Relaxed structures from a DFT study of WSi2 (I4/mmm); C11b structure, under a constant hydrostatic pressure of 4 GPa, in shear on (110) along [1-11]

They can include metastable forms, forms that only their symmetry keeps from distorting, and reference structures, such as a clean host or a free molecule. Many lattices were held, and may come from another functional.

The crystal (WSi2), relaxed in r2SCAN with the lattice free, under a hydrostatic pressure of 4 GPa:
{"group": "I4/mmm", "cell": {"a": 3.192, "c": 7.764}, "sites": [["Si", "4e", 0, 0, 0.3346], ["W", "2a", 0, 0, 0]]}

The crystal (WSi2), relaxed in r2SCAN with its shear strain held at 1.4% and its other strains free, under a hydrostatic pressure of 4 GPa:
{"group": "P-1", "cell": {"a": 3.178, "b": 3.206, "c": 4.469, "alpha": 69.39, "beta": 69.59, "gamma": 89.98}, "sites": [["Si", "2i", 0.3349, 0.3349, 0.3308], ["W", "1a", 0, 0, 0]]}

The crystal (WSi2), relaxed in r2SCAN with its shear strain held at 3.5% and its other strains free, under a hydrostatic pressure of 4 GPa:
{"group": "P-1", "cell": {"a": 3.159, "b": 3.228, "c": 4.437, "alpha": 69.67, "beta": 70.18, "gamma": 89.91}, "sites": [["Si", "2i", 0.3355, 0.3355, 0.3308], ["W", "1a", 0, 0, 0]]}

The crystal (WSi2), relaxed in r2SCAN with its shear strain held at 7% and its other strains free, under a hydrostatic pressure of 4 GPa:
{"group": "P-1", "cell": {"a": 3.131, "b": 3.27, "c": 4.386, "alpha": 70.03, "beta": 71.13, "gamma": 89.63}, "sites": [["Si", "2i", 0.3363, 0.3365, 0.3307], ["W", "1a", 0, 0, 0]]}

The crystal (WSi2), relaxed in r2SCAN with its shear strain held at 10.5% and its other strains free, under a hydrostatic pressure of 4 GPa:
{"group": "P-1", "cell": {"a": 3.108, "b": 3.315, "c": 4.338, "alpha": 70.28, "beta": 72.03, "gamma": 89.18}, "sites": [["Si", "2i", 0.3367, 0.3372, 0.3307], ["W", "1a", 0, 0, 0]]}

The crystal (WSi2), relaxed in r2SCAN with its shear strain held at 14% and its other strains free, under a hydrostatic pressure of 4 GPa:
{"group": "P-1", "cell": {"a": 3.089, "b": 3.362, "c": 4.292, "alpha": 70.43, "beta": 72.87, "gamma": 88.55}, "sites": [["Si", "2i", 0.3368, 0.3376, 0.3307], ["W", "1a", 0, 0, 0]]}

The crystal (WSi2), relaxed in r2SCAN with its shear strain held at 17.5% and its other strains free, under a hydrostatic pressure of 4 GPa:
{"group": "P-1", "cell": {"a": 3.072, "b": 3.412, "c": 4.254, "alpha": 70.56, "beta": 73.63, "gamma": 87.75}, "sites": [["Si", "2i", 0.3362, 0.3374, 0.3311], ["W", "1a", 0, 0, 0]]}

The crystal (WSi2), relaxed in r2SCAN with its shear strain held at 21% and its other strains free, under a hydrostatic pressure of 4 GPa:
{"group": "P-1", "cell": {"a": 3.056, "b": 3.465, "c": 4.218, "alpha": 70.66, "beta": 74.26, "gamma": 86.86}, "sites": [["Si", "2i", 0.3349, 0.337, 0.3314], ["W", "1a", 0, 0, 0]]}

The crystal (WSi2), relaxed in r2SCAN with its shear strain held at 28% and its other strains free, under a hydrostatic pressure of 4 GPa:
{"group": "P-1", "cell": {"a": 3.025, "b": 3.582, "c": 4.166, "alpha": 70.67, "beta": 75.34, "gamma": 84.75}, "sites": [["Si", "2i", 0.3298, 0.3351, 0.3324], ["W", "1a", 0, 0, 0]]}

The crystal (WSi2), relaxed in r2SCAN with its shear strain held at 24.5% and its other strains free, under a hydrostatic pressure of 4 GPa:
{"group": "P-1", "cell": {"a": 3.04, "b": 3.522, "c": 4.189, "alpha": 70.7, "beta": 74.85, "gamma": 85.86}, "sites": [["Si", "2i", 0.3329, 0.3364, 0.3319], ["W", "1a", 0, 0, 0]]}

The crystal (WSi2), relaxed in PBEsol with the lattice free, under a hydrostatic pressure of 4 GPa:
{"group": "I4/mmm", "cell": {"a": 3.184, "c": 7.78}, "sites": [["Si", "4e", 0, 0, 0.3343], ["W", "2a", 0, 0, 0]]}

The crystal (WSi2), relaxed in PBEsol with its shear strain held at 1.4% and its other strains free, under a hydrostatic pressure of 4 GPa:
{"group": "P-1", "cell": {"a": 3.171, "b": 3.199, "c": 4.473, "alpha": 69.46, "beta": 69.66, "gamma": 89.98}, "sites": [["Si", "2i", 0.3346, 0.3346, 0.3314], ["W", "1a", 0, 0, 0]]}

The crystal (WSi2), relaxed in PBEsol with its shear strain held at 3.5% and its other strains free, under a hydrostatic pressure of 4 GPa:
{"group": "P-1", "cell": {"a": 3.152, "b": 3.221, "c": 4.441, "alpha": 69.74, "beta": 70.25, "gamma": 89.91}, "sites": [["Si", "2i", 0.3351, 0.3351, 0.3314], ["W", "1a", 0, 0, 0]]}

The crystal (WSi2), relaxed in PBEsol with its shear strain held at 7% and its other strains free, under a hydrostatic pressure of 4 GPa:
{"group": "P-1", "cell": {"a": 3.124, "b": 3.263, "c": 4.39, "alpha": 70.09, "beta": 71.21, "gamma": 89.63}, "sites": [["Si", "2i", 0.3358, 0.336, 0.3314], ["W", "1a", 0, 0, 0]]}

The crystal (WSi2), relaxed in PBEsol with its shear strain held at 10.5% and its other strains free, under a hydrostatic pressure of 4 GPa:
{"group": "P-1", "cell": {"a": 3.1, "b": 3.307, "c": 4.343, "alpha": 70.36, "beta": 72.12, "gamma": 89.18}, "sites": [["Si", "2i", 0.336, 0.3364, 0.3315], ["W", "1a", 0, 0, 0]]}

The crystal (WSi2), relaxed in PBEsol with its shear strain held at 14% and its other strains free, under a hydrostatic pressure of 4 GPa:
{"group": "P-1", "cell": {"a": 3.079, "b": 3.354, "c": 4.3, "alpha": 70.54, "beta": 72.96, "gamma": 88.55}, "sites": [["Si", "2i", 0.3359, 0.3366, 0.3317], ["W", "1a", 0, 0, 0]]}

The crystal (WSi2), relaxed in PBEsol with its shear strain held at 17.5% and its other strains free, under a hydrostatic pressure of 4 GPa:
{"group": "P-1", "cell": {"a": 3.061, "b": 3.405, "c": 4.262, "alpha": 70.64, "beta": 73.74, "gamma": 87.77}, "sites": [["Si", "2i", 0.3353, 0.3364, 0.332], ["W", "1a", 0, 0, 0]]}

The crystal (WSi2), relaxed in PBEsol with its shear strain held at 21% and its other strains free, under a hydrostatic pressure of 4 GPa:
{"group": "P-1", "cell": {"a": 3.047, "b": 3.457, "c": 4.225, "alpha": 70.74, "beta": 74.4, "gamma": 86.87}, "sites": [["Si", "2i", 0.3339, 0.336, 0.3325], ["W", "1a", 0, 0, 0]]}

The crystal (WSi2), relaxed in PBEsol with its shear strain held at 28% and its other strains free, under a hydrostatic pressure of 4 GPa:
{"group": "P-1", "cell": {"a": 3.008, "b": 3.578, "c": 4.176, "alpha": 70.74, "beta": 75.51, "gamma": 84.86}, "sites": [["Si", "2i", 0.3288, 0.3345, 0.3333], ["W", "1a", 0, 0, 0]]}

The crystal (WSi2), relaxed in PBEsol with its shear strain held at 24.5% and its other strains free, under a hydrostatic pressure of 4 GPa:
{"group": "P-1", "cell": {"a": 3.028, "b": 3.516, "c": 4.198, "alpha": 70.78, "beta": 74.98, "gamma": 85.91}, "sites": [["Si", "2i", 0.3319, 0.3354, 0.3329], ["W", "1a", 0, 0, 0]]}

The crystal (WSi2), relaxed in RPBE with the lattice free, under a hydrostatic pressure of 4 GPa:
{"group": "I4/mmm", "cell": {"a": 3.22, "c": 7.849}, "sites": [["Si", "4e", 0, 0, 0.3342], ["W", "2a", 0, 0, 0]]}

The crystal (WSi2), relaxed in RPBE with its shear strain held at 1.4% and its other strains free, under a hydrostatic pressure of 4 GPa:
{"group": "P-1", "cell": {"a": 3.207, "b": 3.234, "c": 4.515, "alpha": 69.43, "beta": 69.62, "gamma": 89.98}, "sites": [["Si", "2i", 0.3345, 0.3345, 0.3315], ["W", "1a", 0, 0, 0]]}

The crystal (WSi2), relaxed in RPBE with its shear strain held at 3.5% and its other strains free, under a hydrostatic pressure of 4 GPa:
{"group": "P-1", "cell": {"a": 3.188, "b": 3.257, "c": 4.483, "alpha": 69.7, "beta": 70.21, "gamma": 89.9}, "sites": [["Si", "2i", 0.3351, 0.3351, 0.3315], ["W", "1a", 0, 0, 0]]}

The crystal (WSi2), relaxed in RPBE with its shear strain held at 7% and its other strains free, under a hydrostatic pressure of 4 GPa:
{"group": "P-1", "cell": {"a": 3.16, "b": 3.298, "c": 4.432, "alpha": 70.07, "beta": 71.17, "gamma": 89.63}, "sites": [["Si", "2i", 0.3357, 0.336, 0.3315], ["W", "1a", 0, 0, 0]]}

The crystal (WSi2), relaxed in RPBE with its shear strain held at 10.5% and its other strains free, under a hydrostatic pressure of 4 GPa:
{"group": "P-1", "cell": {"a": 3.135, "b": 3.343, "c": 4.385, "alpha": 70.36, "beta": 72.07, "gamma": 89.16}, "sites": [["Si", "2i", 0.336, 0.3365, 0.3316], ["W", "1a", 0, 0, 0]]}

The crystal (WSi2), relaxed in RPBE with its shear strain held at 14% and its other strains free, under a hydrostatic pressure of 4 GPa:
{"group": "P-1", "cell": {"a": 3.116, "b": 3.39, "c": 4.342, "alpha": 70.53, "beta": 72.94, "gamma": 88.52}, "sites": [["Si", "2i", 0.3358, 0.3367, 0.332], ["W", "1a", 0, 0, 0]]}

The crystal (WSi2), relaxed in RPBE with its shear strain held at 17.5% and its other strains free, under a hydrostatic pressure of 4 GPa:
{"group": "P-1", "cell": {"a": 3.098, "b": 3.441, "c": 4.304, "alpha": 70.66, "beta": 73.67, "gamma": 87.71}, "sites": [["Si", "2i", 0.3351, 0.3364, 0.3322], ["W", "1a", 0, 0, 0]]}

The crystal (WSi2), relaxed in RPBE with its shear strain held at 21% and its other strains free, under a hydrostatic pressure of 4 GPa:
{"group": "P-1", "cell": {"a": 3.084, "b": 3.494, "c": 4.268, "alpha": 70.79, "beta": 74.31, "gamma": 86.81}, "sites": [["Si", "2i", 0.3336, 0.336, 0.3326], ["W", "1a", 0, 0, 0]]}

The crystal (WSi2), relaxed in RPBE with its shear strain held at 28% and its other strains free, under a hydrostatic pressure of 4 GPa:
{"group": "P-1", "cell": {"a": 3.048, "b": 3.613, "c": 4.219, "alpha": 70.84, "beta": 75.4, "gamma": 84.72}, "sites": [["Si", "2i", 0.3277, 0.3339, 0.3337], ["W", "1a", 0, 0, 0]]}

The crystal (WSi2), relaxed in RPBE with its shear strain held at 24.5% and its other strains free, under a hydrostatic pressure of 4 GPa:
{"group": "P-1", "cell": {"a": 3.066, "b": 3.552, "c": 4.241, "alpha": 70.85, "beta": 74.88, "gamma": 85.82}, "sites": [["Si", "2i", 0.3313, 0.3352, 0.3331], ["W", "1a", 0, 0, 0]]}
